Relaxed structures: AgTaO3/SrSnO3 on GdScO3(001)

Each layer is strained to the substrate's lattice, and an alloy is one ordered cell. In a superlattice, the layers' middles were held while the interfaces relaxed.

Bulk AgTaO3, strained in its (001) plane, started from a⁻a⁻c⁺ tilts (AgTaO3), relaxed in r2SCAN:
{"group": "Pnma", "cell": {"a": 5.601, "b": 7.801, "c": 5.601}, "sites": [["Ag", "4c", 0.0009, 0.75, 0.4974], ["O", "4c", 0.0009, 0.25, 0.0667], ["O", "8d", 0.2473, 0.0336, 0.7473], ["Ta", "4a", 0, 0, 0]]}

A superlattice of the two layers (11 Ag, 72 O, 13 Sn, 13 Sr and 11 Ta atoms), relaxed in r2SCAN:
120
Lattice="5.601 0 0 0 5.601 0 0 0.2276 48.4687" pbc="T T T"
Ta 0.021 5.562 0.002
O 4.005 1.099 0.068
O 4.446 3.958 0.055
O 0.319 0.012 1.934
Ag 5.595 2.78 1.921
Ag 2.809 5.575 1.93
O 2.447 2.818 1.978
O 4.358 1.582 3.669
O 4.067 4.382 3.674
Ta 2.816 2.749 3.889
Ta 5.599 5.553 3.92
O 1.541 1.296 4.14
O 1.267 4.111 4.14
Ag 2.793 0.042 5.861
O 5.263 0.081 5.861
Ag 0.003 2.843 5.858
O 3.133 2.879 5.862
O 1.288 1.614 7.58
O 1.512 4.414 7.58
Ta 0 0.103 7.817
Ta 2.8 2.903 7.817
O 4.089 1.393 8.053
O 4.313 4.193 8.053
O 0.34 0.129 9.771
Ag 2.806 0.129 9.771
O 2.461 2.929 9.771
Ag 5.596 2.929 9.771
O 4.313 1.665 11.489
O 4.089 4.466 11.489
Ta 0 0.154 11.725
Ta 2.8 2.955 11.725
O 1.512 1.444 11.962
O 1.288 4.245 11.962
Ag 2.795 0.18 13.679
O 5.261 0.18 13.679
Ag 0.005 2.981 13.679
O 3.14 2.981 13.679
O 1.263 1.742 15.407
O 1.536 4.543 15.404
Ta 0.007 0.135 15.631
Ta 2.796 2.935 15.632
O 4.07 1.479 15.864
O 4.335 4.276 15.864
O 0.308 0.249 17.589
Ag 2.788 0.228 17.558
Ag 5.585 3.034 17.604
O 2.484 3.055 17.586
O 4.308 1.81 19.39
O 4.027 4.659 19.36
Ta 5.565 0.311 19.549
Ta 2.75 3.113 19.558
O 1.532 1.556 19.755
O 1.289 4.392 19.765
O 5.362 0.227 21.487
O 3.065 3.137 21.49
Sr 2.773 0.325 21.606
Ag 5.559 3.15 21.655
O 1.116 1.969 23.332
O 1.68 4.795 23.528
Sn 5.578 0.297 23.58
Sn 2.793 3.096 23.581
O 3.881 1.396 23.678
O 4.412 4.27 23.849
O 0.171 0.393 25.649
Sr 2.785 0.268 25.652
O 2.606 2.991 25.651
Sr 0.011 3.06 25.657
O 3.913 4.755 27.604
Sn 0.008 0.273 27.719
O 4.501 1.971 27.679
Sn 2.791 3.06 27.719
O 1.09 4.161 27.765
O 1.713 1.354 27.856
Sr 2.834 0.238 29.8
O 5.502 0.241 29.796
O 2.887 3.107 29.796
Sr 5.59 3.06 29.79
O 1.087 1.975 31.836
O 1.714 4.776 31.836
Sn 0 0.262 31.87
O 3.887 1.348 31.904
Sn 2.8 3.062 31.87
O 4.514 4.149 31.904
O 0.056 0.257 33.945
Sr 2.79 0.257 33.945
Sr 0.011 3.058 33.945
O 2.745 3.058 33.945
Sn 0 0.253 36.02
O 4.514 1.967 35.986
Sn 2.8 3.054 36.02
O 3.887 4.767 35.986
O 1.714 1.34 36.054
O 1.087 4.14 36.054
Sr 2.811 0.249 38.095
O 5.545 0.249 38.095
O 2.856 3.049 38.095
Sr 5.59 3.049 38.095
O 1.085 1.96 40.123
O 1.716 4.76 40.12
Sn 0.004 0.245 40.172
O 3.895 1.338 40.231
Sn 2.796 3.046 40.172
O 4.507 4.138 40.226
Sr 2.779 0.252 42.246
Sr 0.023 3.054 42.243
O 0.125 0.219 42.25
O 2.674 3.031 42.252
O 4.51 1.934 44.209
O 3.893 4.738 44.223
Sn 5.591 0.23 44.325
Sn 2.81 3.029 44.325
O 1.687 1.338 44.432
O 1.111 4.142 44.44
Sr 2.814 0.219 46.387
O 3.025 2.99 46.388
Sr 5.59 3.02 46.387
O 5.388 5.808 46.416
O 1.213 1.71 48.149
O 1.523 4.56 48.134
Sn 2.79 2.988 48.455
